Relaxed crystal structures

ZrV3S8 (P-3m1), relaxed in LDA:
{"group": "P-3m1", "cell": {"a": 6.454, "c": 5.496}, "sites": [["Zr", "1a", 0, 0, 0], ["V", "3e", 0.5, 0, 0], ["S", "6i", 0.177, 0.823, 0.2696], ["S", "2d", "1/3", "2/3", 0.7445]]}

ZrVFe4Sn2 (P4/mmm), relaxed in LDA:
{"group": "P4/mmm", "cell": {"a": 4.171, "c": 6.143}, "sites": [["Zr", "1a", 0, 0, 0], ["V", "1d", 0.5, 0.5, 0.5], ["Sn", "1c", 0.5, 0.5, 0], ["Sn", "1b", 0, 0, 0.5], ["Fe", "4i", 0, 0.5, 0.2673]]}
